Relaxed structures from a DFT study of the intrinsic stacking fault on (111) in a random fcc Cu0.5Pd0.5 alloy

They can include metastable forms and reference structures, such as a clean host or a free molecule. Learned potentials proposed many of the starting structures, and made any amorphous part.

The alloy (36 Cu and 36 Pd atoms), relaxed in r2SCAN:
72
Lattice="7.9826 -4.6088 0 0 9.2176 0 -1.3304 0.7681 13.0578" pbc="T T T"
Pd 2.714 1.487 1.021
Cu 5.331 -3.038 1.103
Cu 6.586 -0.795 1.133
Cu 4.068 -0.747 1.078
Cu 5.332 1.487 1.099
Pd 1.237 3.752 1.108
Pd 4.053 3.867 1.065
Pd 6.704 3.919 1.144
Cu 2.655 6.099 1.079
Pd 1.445 8.371 1.079
Cu 0.01 1.512 1.153
Pd -0.056 6.096 1.161
Pd 4.004 -2.273 3.153
Cu 6.703 -2.291 3.187
Cu 5.375 -0.008 3.205
Cu 1.322 2.253 3.248
Pd 2.642 0.015 3.343
Cu 0.033 0.058 3.338
Pd 4.104 2.263 3.289
Cu 6.662 2.354 3.269
Cu -0.046 4.554 3.253
Pd 2.589 4.573 3.276
Pd 5.431 4.653 3.358
Pd 1.236 6.902 3.413
Pd 6.697 0.865 5.322
Pd 0.015 2.989 5.347
Pd 5.322 -1.555 5.36
Cu 6.711 -3.868 5.479
Cu 1.308 0.716 5.491
Pd 2.664 2.996 5.463
Cu 5.39 3.094 5.493
Cu 1.323 5.363 5.489
Pd 3.961 5.378 5.467
Cu 2.611 7.681 5.504
Cu -0.014 7.782 5.463
Pd 3.981 0.725 5.574
Pd 5.372 -3.093 7.639
Cu 3.948 -0.78 7.648
Cu 1.365 -0.717 7.569
Pd 6.628 -0.724 7.566
Cu 0.045 1.504 7.58
Cu 5.312 1.533 7.626
Cu 6.701 3.894 7.57
Pd -0.001 6.28 7.569
Cu 2.615 1.459 7.669
Pd 1.364 3.777 7.658
Pd 4.077 3.772 7.668
Pd 2.66 6.217 7.71
Pd 0.098 -0.006 9.717
Pd 6.671 -2.308 9.793
Cu 2.636 -0.053 9.752
Pd 5.192 -0.034 9.781
Cu 1.297 2.308 9.824
Pd 3.824 2.267 9.831
Pd 6.575 2.387 9.755
Pd 0.032 4.641 9.787
Cu 2.698 4.633 9.833
Cu 5.282 4.649 9.826
Cu 1.336 6.936 9.811
Cu 3.953 6.886 9.857
Cu 1.376 0.823 11.904
Cu 2.608 3.077 11.949
Pd 1.36 5.369 11.945
Cu 3.986 5.41 11.944
Cu -0.026 7.669 11.946
Pd 6.736 -3.843 11.965
Pd 2.597 -1.453 11.986
Cu 3.931 0.794 12.028
Pd 6.596 0.785 11.982
Cu 0.033 3.061 11.955
Pd 5.19 3.124 11.999
Pd 5.31 -1.559 12.074

The alloy (36 Cu and 36 Pd atoms), relaxed in r2SCAN:
72
Lattice="7.9826 -4.6088 0 0 9.2176 0 0 -1.5363 13.0657" pbc="T T T"
Pd 4.005 0.752 0.984
Pd 5.249 3.155 1.033
Cu 6.647 -3.78 1.119
Cu 5.332 -1.563 1.098
Pd 2.624 -1.495 1.052
Cu 1.276 0.81 1.108
Cu 6.626 0.755 1.085
Pd 2.54 3.045 1.072
Pd 7.948 3.14 1.134
Cu 3.993 5.445 1.072
Cu 7.902 -1.538 1.16
Pd 1.275 5.404 1.161
Cu 6.682 -2.323 3.225
Pd 5.4 -0.065 3.239
Cu 0.02 0.033 3.235
Cu 2.605 -0.009 3.211
Cu 7.97 -0.007 3.249
Cu 1.259 2.26 3.22
Pd 5.332 4.655 3.228
Pd 3.928 -2.285 3.291
Pd 3.896 2.248 3.281
Pd 6.737 2.285 3.335
Pd 2.554 4.594 3.402
Cu 1.325 6.973 3.351
Pd 0.048 3.151 5.331
Pd 6.657 -3.866 5.411
Pd 1.353 0.686 5.357
Cu 2.632 -1.596 5.48
Pd 5.303 -1.597 5.55
Pd 4.001 0.673 5.455
Cu 6.718 0.761 5.483
Pd 5.306 3.05 5.474
Cu 2.665 3.053 5.488
Cu 3.939 5.37 5.496
Cu 1.317 5.465 5.461
Cu 0.049 7.637 5.475
Cu 5.3 -3.083 7.649
Cu 1.389 -0.815 7.583
Cu 6.654 -0.787 7.619
Pd 0.007 1.569 7.592
Pd 1.353 3.956 7.565
Cu 0.062 6.177 7.573
Cu 2.705 6.189 7.564
Cu 3.963 -0.853 7.659
Pd 2.718 1.462 7.66
Pd 5.424 1.456 7.659
Pd 6.725 3.805 7.655
Pd 4.012 3.91 7.704
Cu 3.99 -2.347 9.722
Pd 1.444 6.894 9.73
Pd 6.563 -2.343 9.791
Pd 0.049 -0.018 9.813
Cu 2.652 -0.012 9.821
Pd 5.183 -0.034 9.823
Pd 7.947 0.052 9.756
Pd 1.412 2.32 9.82
Cu 4.058 2.327 9.835
Cu 6.644 2.324 9.828
Cu 2.689 4.621 9.798
Cu 5.325 4.569 9.833
Cu 2.694 -1.473 11.906
Cu 3.929 0.771 11.931
Cu 5.345 3.102 11.946
Cu 1.332 5.377 11.941
Pd 3.984 5.467 11.897
Pd 7.98 -1.552 12.036
Cu 5.311 -1.532 11.971
Cu 1.363 0.754 11.982
Pd 6.585 0.781 11.97
Pd 2.755 3.089 11.974
Pd 0.08 7.684 12.001
Pd 6.651 -3.863 12.07

The alloy (36 Cu and 36 Pd atoms), relaxed in r2SCAN:
72
Lattice="7.9826 -4.6088 0 0 9.2176 0 1.3304 0.7681 13.0697" pbc="T T T"
Pd 3.996 0.767 0.981
Pd 5.259 3.192 1.011
Pd 2.653 7.713 1.017
Cu 5.338 -1.493 1.08
Cu 6.626 0.732 1.093
Cu 1.288 0.763 1.123
Pd 2.535 3.002 1.102
Pd 7.973 3.049 1.114
Pd 1.282 5.338 1.147
Cu 6.683 5.404 1.102
Cu 4.03 5.463 1.055
Cu 7.91 -1.574 1.159
Cu 8.052 -3.052 3.218
Cu 6.689 -0.725 3.209
Pd 5.344 1.543 3.224
Pd 5.403 6.239 3.207
Pd 3.967 -0.699 3.323
Cu 2.602 1.52 3.262
Cu 7.961 1.508 3.297
Cu 1.266 3.817 3.258
Pd 3.931 3.884 3.263
Pd 6.759 3.872 3.275
Pd 2.624 6.212 3.286
Cu 1.343 8.498 3.295
Pd 7.925 -1.566 5.36
Cu 1.353 0.698 5.405
Pd 2.632 2.964 5.432
Pd 1.328 5.427 5.425
Cu 4 5.417 5.449
Cu 5.249 -1.541 5.468
Cu 3.951 0.724 5.492
Pd 6.583 0.726 5.505
Pd 5.322 3.043 5.475
Cu 8.046 3.075 5.451
Pd 6.664 5.362 5.452
Cu 2.667 7.739 5.463
Pd 8.069 -3.114 7.642
Cu 6.624 -0.768 7.629
Cu 4.034 -0.729 7.563
Cu 2.717 1.48 7.606
Cu 7.952 1.509 7.623
Pd 1.307 3.861 7.627
Pd 2.685 6.251 7.587
Cu 1.395 8.472 7.556
Cu 5.283 1.465 7.653
Pd 4.039 3.782 7.682
Pd 6.761 3.768 7.663
Pd 5.352 6.218 7.682
Pd 2.767 -0.036 9.734
Cu 5.311 -0.046 9.708
Cu 6.66 -2.351 9.813
Pd 7.878 -0.046 9.807
Pd 1.37 2.274 9.832
Cu 3.972 2.286 9.828
Pd 6.501 2.268 9.821
Pd 2.732 4.614 9.84
Cu 5.383 4.632 9.835
Cu 7.977 4.621 9.827
Cu 4.022 6.907 9.792
Pd 1.284 6.953 9.756
Pd 5.318 -1.463 11.873
Cu 4.025 0.821 11.902
Cu 5.259 3.07 11.94
Cu 6.68 5.402 11.925
Cu 2.668 7.654 11.939
Pd 1.412 0.748 12.016
Cu 6.628 0.767 11.975
Cu 2.688 3.042 12.004
Pd 7.907 3.071 11.967
Pd 1.314 5.347 12.042
Pd 4.089 5.369 11.993
Pd 7.974 -1.571 12.084

The alloy (36 Cu and 36 Pd atoms), relaxed in r2SCAN:
72
Lattice="7.9826 -4.6088 0 0 9.2176 0 -1.3304 0.7681 13.0621" pbc="T T T"
Pd 4.009 0.759 0.983
Pd 5.264 3.19 1.041
Cu 6.677 -3.816 1.097
Cu 5.338 -1.506 1.063
Cu 6.632 0.722 1.09
Cu 1.296 0.756 1.124
Cu -0.07 3.027 1.138
Pd 2.535 2.994 1.089
Cu 3.992 5.439 1.061
Pd -0.015 7.675 1.139
Pd 2.642 7.688 1.051
Pd 1.268 5.328 1.161
Pd 5.351 -3.015 3.153
Cu 6.698 -0.755 3.191
Cu 2.634 1.501 3.232
Pd 5.396 1.536 3.235
Cu 0.05 1.558 3.189
Cu 1.278 3.777 3.246
Cu 1.337 -0.699 3.319
Pd 3.949 -0.734 3.269
Pd 3.897 3.844 3.273
Pd 6.751 3.901 3.319
Cu -0.014 6.17 3.279
Pd 2.559 6.159 3.382
Pd 0.094 4.68 5.331
Pd 6.706 -2.329 5.376
Pd 1.364 2.191 5.376
Cu 6.68 2.328 5.445
Cu 1.32 7.002 5.439
Cu 2.649 -0.071 5.471
Pd 5.315 -0.031 5.456
Pd 3.99 2.255 5.483
Cu 2.683 4.626 5.487
Pd 5.333 4.607 5.463
Cu 3.976 6.92 5.452
Cu 0.044 9.164 5.492
Cu 1.354 -0.713 7.566
Cu 3.951 -0.728 7.595
Pd 6.676 -0.744 7.614
Cu 0.044 1.485 7.603
Cu 2.646 1.452 7.626
Cu 5.293 1.522 7.633
Pd 1.386 3.755 7.637
Cu 6.694 3.885 7.601
Pd 2.662 6.238 7.619
Pd -0.014 6.26 7.563
Pd 5.347 -3.049 7.661
Pd 4.063 3.807 7.693
Pd 0.109 -0.033 9.749
Cu 2.649 -0.044 9.707
Pd 6.694 -2.334 9.83
Pd 5.217 -0.052 9.783
Cu 1.313 2.287 9.821
Pd 3.835 2.271 9.826
Pd 6.607 2.348 9.77
Pd 0.082 4.617 9.822
Cu 2.712 4.645 9.824
Cu 5.305 4.632 9.844
Cu 1.357 6.909 9.779
Cu 3.969 6.872 9.806
Pd 2.642 -1.463 11.878
Cu 1.363 0.82 11.915
Cu 2.598 3.072 11.939
Cu 4.005 5.398 11.931
Pd 6.727 -3.861 12.017
Pd 6.635 0.73 12.026
Cu 3.968 0.76 11.96
Cu 0.025 3.036 11.988
Pd 5.241 3.066 11.982
Pd 1.416 5.369 11.983
Cu -0.002 7.653 11.951
Pd 5.303 -1.577 12.06

The alloy (36 Cu and 36 Pd atoms), relaxed in r2SCAN:
72
Lattice="7.9826 -4.6088 0 0 9.2176 0 0 -1.5363 13.0616" pbc="T T T"
Pd 4.023 0.759 1.001
Pd 5.266 3.182 1.032
Cu 3.983 5.429 1.04
Cu 6.668 -3.819 1.095
Cu 7.911 -1.588 1.135
Pd 2.65 -1.524 1.08
Cu 5.338 -1.503 1.058
Cu 6.64 0.721 1.089
Cu 1.292 0.751 1.127
Pd 2.53 2.982 1.061
Pd 7.968 3.066 1.144
Pd 1.276 5.329 1.163
Pd 5.325 -3.028 3.136
Cu 6.683 -0.763 3.183
Cu 2.625 1.498 3.217
Pd 5.415 1.525 3.249
Cu 0.031 1.554 3.181
Cu 1.264 3.784 3.232
Pd 3.881 3.838 3.246
Cu 1.335 -0.701 3.324
Pd 3.958 -0.731 3.309
Cu 7.978 1.574 3.279
Pd 6.739 3.894 3.327
Pd 2.56 6.163 3.395
Pd 6.645 -2.318 5.338
Pd 1.339 2.215 5.333
Pd 0.041 4.692 5.312
Pd 3.985 2.241 5.422
Pd 5.274 4.604 5.445
Cu 3.939 -2.287 5.494
Cu 2.635 -0.056 5.473
Cu 0.057 -0.045 5.452
Pd 5.315 -0.021 5.533
Cu 6.716 2.331 5.48
Cu 2.65 4.61 5.462
Cu 1.32 7.009 5.459
Pd 1.337 5.479 7.546
Pd 6.72 -3.885 7.567
Cu 2.692 -1.462 7.604
Cu 5.298 -1.51 7.615
Pd 7.956 -1.518 7.564
Cu 1.377 0.713 7.58
Cu 3.938 0.732 7.61
Cu 6.689 0.764 7.609
Pd 2.694 3.038 7.626
Cu 0.067 7.694 7.584
Pd 5.405 2.959 7.695
Pd 4.011 5.467 7.701
Pd 5.235 0.07 9.716
Pd 6.553 -2.341 9.795
Cu 3.998 -2.229 9.796
Pd 0.002 -0.07 9.771
Cu 2.668 0.007 9.775
Pd 1.388 2.242 9.798
Cu 4.023 2.338 9.825
Cu 6.669 2.303 9.832
Pd 0.031 4.64 9.799
Cu 2.704 4.58 9.793
Cu 5.308 4.552 9.814
Pd 1.469 6.905 9.814
Cu 5.296 -1.515 11.943
Cu 3.945 0.756 11.912
Cu 5.333 3.085 11.925
Pd 3.97 5.457 11.888
Pd 7.968 -1.586 12.034
Cu 2.692 -1.464 11.957
Cu 1.346 0.715 11.959
Pd 6.581 0.754 11.974
Pd 2.735 3.053 11.966
Cu 1.338 5.353 11.988
Pd 0.069 7.664 12.024
Pd 6.632 -3.884 12.056

The alloy (36 Cu and 36 Pd atoms), relaxed in r2SCAN:
72
Lattice="7.9826 -4.6088 0 0 9.2176 0 1.3304 0.7681 13.0612" pbc="T T T"
Pd 4.008 0.752 1.007
Pd 5.271 3.178 1.039
Cu 7.913 -1.566 1.132
Cu 5.335 -1.499 1.085
Cu 6.635 0.733 1.076
Cu 1.284 0.761 1.126
Pd 2.529 2.991 1.06
Pd 7.966 3.078 1.12
Pd 1.275 5.335 1.146
Cu 3.96 5.406 1.055
Cu 6.67 5.41 1.089
Pd 2.635 7.688 1.111
Pd 5.327 6.185 3.142
Cu 8.011 -3.048 3.179
Cu 6.686 -0.764 3.191
Cu 2.626 1.497 3.213
Pd 5.418 1.516 3.248
Cu 1.264 3.792 3.226
Pd 3.957 -0.737 3.32
Cu 7.98 1.572 3.262
Pd 3.884 3.824 3.254
Pd 6.745 3.891 3.318
Cu 1.332 8.518 3.328
Pd 2.559 6.15 3.401
Pd 8.032 0.089 5.315
Pd 1.347 2.216 5.323
Pd 6.654 -2.32 5.353
Pd 3.995 2.223 5.432
Pd 5.296 4.604 5.44
Cu 2.64 -0.055 5.477
Pd 5.315 -0.038 5.543
Cu 6.724 2.325 5.457
Cu 2.657 4.594 5.47
Cu 8.038 4.575 5.454
Cu 3.949 6.917 5.486
Cu 1.32 7.011 5.452
Cu 8.045 3.109 7.55
Cu 5.299 -1.539 7.631
Pd 7.989 -1.508 7.555
Cu 1.39 0.726 7.56
Cu 6.663 0.761 7.589
Pd 2.709 2.993 7.633
Pd 5.422 2.988 7.639
Pd 6.724 5.343 7.612
Pd 1.357 5.493 7.551
Cu 2.714 7.729 7.557
Cu 3.979 0.689 7.67
Pd 4.012 5.445 7.678
Pd 6.595 -0.79 9.742
Pd 7.932 1.581 9.724
Pd 1.428 8.434 9.695
Pd 7.988 -3.11 9.804
Cu 3.986 -0.825 9.756
Cu 2.668 1.507 9.79
Pd 1.434 3.849 9.81
Cu 4.035 3.843 9.788
Cu 6.598 3.873 9.813
Cu 5.318 6.135 9.792
Cu 2.7 6.163 9.8
Pd 5.214 1.525 9.871
Cu 2.703 3.031 11.935
Cu 5.292 3.065 11.946
Pd 7.903 3.104 11.935
Pd 4.031 5.331 11.898
Cu 2.664 7.68 11.947
Pd 5.279 -1.49 11.964
Pd 1.415 0.787 11.994
Cu 3.973 0.775 11.988
Cu 6.642 0.781 11.963
Pd 1.318 5.4 11.997
Cu 6.639 5.411 11.95
Pd 7.975 -1.527 12.069

The alloy (36 Cu and 36 Pd atoms), relaxed in r2SCAN:
72
Lattice="7.9801 -4.6073 0 0 9.2146 0 -1.33 0.7679 13.0498" pbc="T T T"
Pd 6.662 3.833 1.036
Cu 1.314 -0.716 1.08
Pd 3.868 -0.742 1.116
Cu 0.024 1.492 1.074
Cu 2.582 1.549 1.072
Pd 5.313 1.516 1.13
Cu 1.328 3.788 1.072
Cu 3.955 3.793 1.079
Pd 0.104 6.117 1.136
Cu 2.653 6.178 1.071
Pd 6.697 -0.837 1.158
Pd 5.251 6.073 1.172
Cu 2.617 0.03 3.233
Pd 1.245 2.318 3.186
Pd 2.67 4.714 3.151
Cu 1.355 6.948 3.24
Cu 3.997 -2.287 3.253
Cu 6.601 -2.34 3.331
Pd 3.965 2.308 3.262
Cu 6.662 2.278 3.291
Cu 5.343 4.567 3.271
Pd -0.015 9.14 3.256
Pd 5.265 -0.053 3.426
Pd -0.025 4.662 3.422
Pd 2.681 -1.5 5.314
Pd 1.345 0.807 5.429
Pd 2.608 3.144 5.435
Pd 4.046 5.419 5.382
Cu 0.025 7.604 5.425
Pd 6.681 -3.807 5.508
Cu 5.379 -1.534 5.492
Cu 4.008 0.803 5.491
Pd 5.436 2.983 5.452
Cu -0.061 3.097 5.489
Cu 1.289 5.425 5.465
Cu 6.659 0.721 5.557
Cu 5.379 -3.051 7.622
Pd 4.065 -0.741 7.568
Cu 6.625 -0.746 7.611
Cu -0.015 1.536 7.628
Cu 5.371 1.547 7.637
Pd 4.075 3.835 7.63
Cu 6.677 3.813 7.635
Pd 2.63 6.138 7.564
Cu -0.081 6.152 7.594
Pd 1.24 8.465 7.602
Pd 2.664 1.556 7.706
Pd 1.17 3.85 7.651
Cu 6.671 2.315 9.732
Pd 4.026 -2.296 9.773
Pd 6.791 -2.263 9.754
Cu 0.064 0.05 9.78
Cu 2.651 0.042 9.821
Pd 5.357 0.118 9.815
Cu 1.347 2.264 9.823
Cu 3.995 2.292 9.796
Pd 2.649 4.543 9.824
Cu -0.014 4.642 9.834
Pd 5.447 4.593 9.801
Pd 1.253 6.913 9.754
Pd 2.668 -1.489 11.949
Cu 1.279 0.788 11.942
Pd 5.309 2.962 11.907
Pd -0.025 7.768 11.941
Cu 6.696 -3.803 11.968
Pd 5.39 -1.581 11.998
Cu 3.983 0.729 11.973
Cu 6.664 0.733 11.989
Cu -0.001 3.042 12.002
Pd 2.601 2.964 11.981
Pd 1.28 5.347 12.044
Cu 3.991 5.343 11.966

The alloy (36 Cu and 36 Pd atoms), relaxed in r2SCAN:
72
Lattice="7.9801 -4.6073 0 0 9.2146 0 0 -1.5358 13.0628" pbc="T T T"
Cu 1.363 0.791 1.021
Cu 5.287 3.082 1.05
Pd 6.605 -3.882 1.091
Cu 2.643 -1.522 1.06
Pd 5.227 -1.543 1.107
Cu 3.936 0.741 1.067
Pd 6.59 0.8 1.098
Pd 0.047 3.045 1.073
Cu 2.663 3.025 1.079
Cu 3.98 5.302 1.116
Pd 1.392 5.359 1.126
Pd 0.035 7.748 1.129
Cu 3.944 -2.351 3.199
Pd 2.589 -0.02 3.171
Pd 4.015 2.38 3.161
Cu 2.662 4.586 3.248
Cu 5.327 4.592 3.214
Cu 7.936 -4.623 3.322
Pd 5.306 -0.01 3.311
Cu 7.978 -0.042 3.287
Pd 1.309 2.335 3.34
Cu 6.667 2.322 3.258
Pd 1.307 6.81 3.334
Pd 6.593 -2.369 3.397
Pd 4.008 5.397 5.301
Pd 2.694 -1.494 5.449
Cu 2.605 3.1 5.447
Pd 5.381 3.118 5.388
Cu 6.707 -3.829 5.479
Cu 5.355 -1.509 5.493
Pd 6.783 0.692 5.455
Cu 1.281 0.805 5.463
Pd 3.94 0.84 5.456
Cu 0.018 3.022 5.525
Cu 1.365 5.292 5.456
Pd 0.038 7.734 5.531
Pd 5.39 -3.051 7.558
Cu 7.954 -3.049 7.591
Cu 1.327 -0.768 7.638
Cu 6.705 -0.755 7.623
Pd 5.416 1.533 7.633
Cu 1.244 3.843 7.59
Pd 3.946 3.824 7.556
Cu 6.702 3.869 7.625
Cu 0.035 6.124 7.645
Pd 2.578 6.162 7.616
Pd 4.01 -0.748 7.731
Pd 2.498 1.536 7.655
Pd 0.138 0.046 9.746
Cu 0.006 4.63 9.738
Cu 3.984 -2.266 9.842
Pd 6.682 -2.179 9.789
Cu 2.685 -0.045 9.848
Cu 5.335 -0.004 9.826
Pd 3.991 2.227 9.823
Cu 1.308 2.341 9.818
Pd 6.776 2.306 9.797
Pd 2.581 4.605 9.754
Pd 5.338 4.619 9.769
Cu 1.393 6.962 9.795
Pd 6.694 -3.832 11.949
Pd 6.621 0.754 11.943
Pd 1.29 5.434 11.925
Cu 5.297 -1.552 11.959
Cu 2.621 -1.54 11.971
Cu 1.336 0.731 11.965
Pd 3.939 0.654 12.028
Pd 2.624 3.004 11.994
Cu 0.003 3.081 11.963
Cu 5.316 3.053 11.983
Pd 3.964 5.4 11.976
Cu 0.042 7.722 11.97

The alloy (36 Cu and 36 Pd atoms), relaxed in r2SCAN:
72
Lattice="7.9801 -4.6073 0 0 9.2146 0 1.33 0.7679 13.059" pbc="T T T"
Cu 1.38 0.742 1.008
Pd 6.648 0.738 1.026
Cu 5.285 3.064 1.046
Pd 5.239 -1.527 1.129
Cu 3.96 0.739 1.078
Pd 0.137 3.018 1.074
Cu 2.714 3.055 1.08
Pd 7.964 3.099 1.095
Pd 6.604 5.339 1.132
Cu 4.001 5.379 1.063
Cu 2.662 7.733 1.085
Pd 1.436 5.424 1.172
Cu 7.999 -3.09 3.242
Cu 3.968 -0.765 3.246
Pd 2.646 1.556 3.164
Pd 5.384 1.56 3.219
Pd 4.043 3.953 3.19
Cu 5.296 6.173 3.246
Pd 1.366 8.419 3.246
Pd 6.68 -0.818 3.306
Cu 8.001 1.532 3.286
Cu 6.681 3.839 3.264
Cu 2.72 6.207 3.319
Pd 1.362 3.907 3.391
Pd 6.645 5.41 5.345
Pd 5.224 -1.557 5.389
Cu 6.682 0.746 5.437
Pd 3.971 0.784 5.426
Pd 8.027 2.964 5.443
Pd 5.272 3.11 5.445
Cu 3.882 5.371 5.435
Cu 8.011 -1.511 5.474
Pd 1.326 0.816 5.502
Cu 2.621 3.101 5.481
Cu 1.338 5.347 5.52
Cu 2.632 7.625 5.462
Cu 8.005 -3.053 7.61
Pd 3.871 -0.753 7.646
Pd 6.702 -0.761 7.561
Cu 2.627 1.522 7.631
Cu 8.015 1.534 7.621
Pd 6.722 3.823 7.633
Cu 1.291 3.855 7.586
Cu 2.561 6.138 7.6
Pd 5.256 6.106 7.58
Cu 1.331 8.421 7.625
Pd 5.32 1.533 7.705
Pd 3.821 3.822 7.661
Pd 1.459 2.345 9.745
Cu 1.332 6.931 9.734
Pd 6.666 -2.294 9.784
Cu 2.705 0.048 9.807
Cu 5.307 0.032 9.834
Pd 8.01 0.117 9.788
Cu 4.01 2.246 9.836
Cu 6.647 2.287 9.805
Pd 5.316 4.525 9.831
Cu 2.638 4.636 9.817
Pd 8.096 4.606 9.786
Pd 3.903 6.901 9.774
Cu 6.623 0.745 11.947
Pd 7.942 3.044 11.914
Cu 1.363 5.373 11.948
Pd 2.624 7.74 11.94
Pd 5.299 -1.5 11.984
Pd 8.036 -1.527 11.972
Cu 1.359 0.806 11.976
Cu 3.956 0.759 11.963
Pd 5.268 2.947 12.024
Cu 2.68 3.018 11.952
Pd 3.96 5.308 12.01
Cu 6.656 5.355 11.991

The alloy (36 Cu and 36 Pd atoms), relaxed in r2SCAN:
72
Lattice="7.9801 -4.6073 0 0 9.2146 0 -1.33 0.7679 13.057" pbc="T T T"
Cu 1.348 0.724 1.002
Cu 5.266 3.045 1.042
Cu 3.988 5.367 1.047
Cu 2.646 -1.495 1.076
Cu 3.931 0.726 1.068
Pd 6.617 0.724 1.059
Pd 0.094 3.003 1.112
Cu 2.68 3.04 1.067
Pd 6.591 5.314 1.126
Pd -0.042 7.682 1.08
Pd 5.23 -1.55 1.153
Pd 1.404 5.405 1.151
Pd 2.585 1.536 3.146
Cu 3.957 -0.749 3.228
Pd 5.315 1.548 3.228
Pd 4.012 3.936 3.151
Cu 2.711 6.184 3.239
Pd 1.318 8.374 3.22
Cu 5.349 -3.077 3.255
Cu -0.034 1.522 3.268
Cu 6.651 3.823 3.267
Cu -0.015 6.129 3.291
Pd 6.61 -0.824 3.396
Pd 1.319 3.902 3.38
Pd 4.05 -2.268 5.332
Pd 2.669 0.002 5.403
Pd -0.003 0.1 5.41
Pd 3.953 2.32 5.423
Cu 2.652 4.625 5.431
Pd 5.354 4.66 5.419
Cu 1.346 6.85 5.38
Cu 6.7 -2.237 5.535
Cu 5.368 0.031 5.476
Cu 1.302 2.346 5.451
Pd 6.731 2.26 5.494
Cu 0.004 4.614 5.489
Pd 2.641 6.132 7.535
Cu 5.387 -3.046 7.591
Pd 4.072 -0.736 7.605
Cu 6.636 -0.718 7.598
Cu -0.045 1.528 7.606
Cu 5.359 1.566 7.633
Pd 1.208 3.822 7.606
Pd 4.063 3.834 7.626
Cu 6.665 3.84 7.632
Cu -0.057 6.125 7.644
Pd 1.241 8.438 7.622
Pd 2.623 1.537 7.703
Pd 6.781 -2.26 9.746
Cu 6.667 2.326 9.735
Pd 4.018 -2.297 9.785
Cu 0.057 0.049 9.787
Cu 2.65 0.036 9.84
Pd 5.361 0.13 9.82
Cu 1.342 2.258 9.836
Cu 3.979 2.284 9.8
Pd 2.657 4.527 9.816
Cu -0.006 4.63 9.807
Pd 5.438 4.601 9.789
Pd 1.27 6.904 9.77
Pd 5.275 3.018 11.91
Pd -0.037 7.738 11.926
Cu 6.673 -3.811 11.964
Pd 2.64 -1.502 11.984
Pd 5.371 -1.536 11.984
Cu 3.954 0.737 11.967
Cu 1.285 0.757 11.956
Cu 6.68 0.756 11.971
Pd 2.6 2.943 12.013
Cu 0.006 3.019 11.968
Pd 1.298 5.304 11.997
Cu 3.992 5.341 11.983

The alloy (36 Cu and 36 Pd atoms), relaxed in r2SCAN:
72
Lattice="7.9801 -4.6073 0 0 9.2146 0 0 -1.5358 13.0612" pbc="T T T"
Cu 1.339 0.715 1.003
Cu 5.266 3.046 1.029
Cu 3.985 5.379 1.027
Pd 6.585 -3.903 1.144
Cu 2.64 -1.492 1.084
Cu 3.926 0.728 1.05
Pd 6.62 0.716 1.051
Pd 0.096 2.99 1.132
Cu 2.678 3.041 1.05
Pd 7.935 3.07 1.093
Pd 5.227 -1.546 1.152
Pd 1.406 5.395 1.151
Pd 2.579 1.536 3.133
Pd 4.01 3.947 3.122
Pd 1.314 -0.841 3.247
Cu 3.954 -0.738 3.227
Pd 5.31 1.545 3.201
Cu 2.702 6.187 3.234
Cu 5.331 -3.058 3.253
Cu 7.939 -3.11 3.306
Cu 6.659 3.816 3.276
Cu 0.007 6.115 3.279
Pd 6.622 -0.817 3.399
Pd 1.327 3.897 3.396
Pd 4.011 -2.252 5.322
Pd 2.666 0.032 5.414
Pd 6.767 2.202 5.431
Cu 1.274 2.324 5.439
Pd 3.95 2.365 5.371
Cu 2.639 4.677 5.435
Pd 5.37 4.663 5.372
Cu 1.359 6.846 5.419
Cu 6.711 -2.291 5.48
Pd 0.026 0.039 5.5
Cu 5.349 0.021 5.451
Cu 0.031 4.555 5.542
Cu 6.715 -3.805 7.633
Pd 5.404 -1.52 7.588
Cu 6.707 0.735 7.617
Cu 1.317 0.809 7.624
Pd 4.008 0.768 7.628
Cu 0.001 3.072 7.611
Pd 2.535 3.096 7.56
Pd 5.399 3.089 7.586
Cu 1.252 5.405 7.582
Pd 3.972 5.412 7.573
Cu 0.01 7.665 7.603
Pd 2.554 -1.527 7.66
Cu 0.019 4.602 9.732
Cu 3.982 -2.227 9.809
Pd 6.701 -2.207 9.833
Pd 0.133 0.006 9.763
Cu 2.697 -0.028 9.814
Cu 5.303 -0.022 9.785
Pd 6.743 2.245 9.764
Cu 1.341 2.311 9.793
Pd 3.983 2.27 9.815
Pd 5.347 4.649 9.799
Pd 2.584 4.673 9.753
Cu 1.358 6.939 9.812
Pd 6.603 0.709 11.913
Pd 1.284 5.431 11.948
Pd 6.706 -3.844 12.006
Cu 5.281 -1.563 11.962
Cu 2.604 -1.537 11.95
Cu 1.335 0.716 11.973
Pd 3.929 0.651 12.003
Cu 0.035 3.049 11.978
Pd 2.625 3.016 11.988
Cu 5.325 3.044 11.985
Pd 3.962 5.429 11.979
Cu 0.002 7.694 11.974
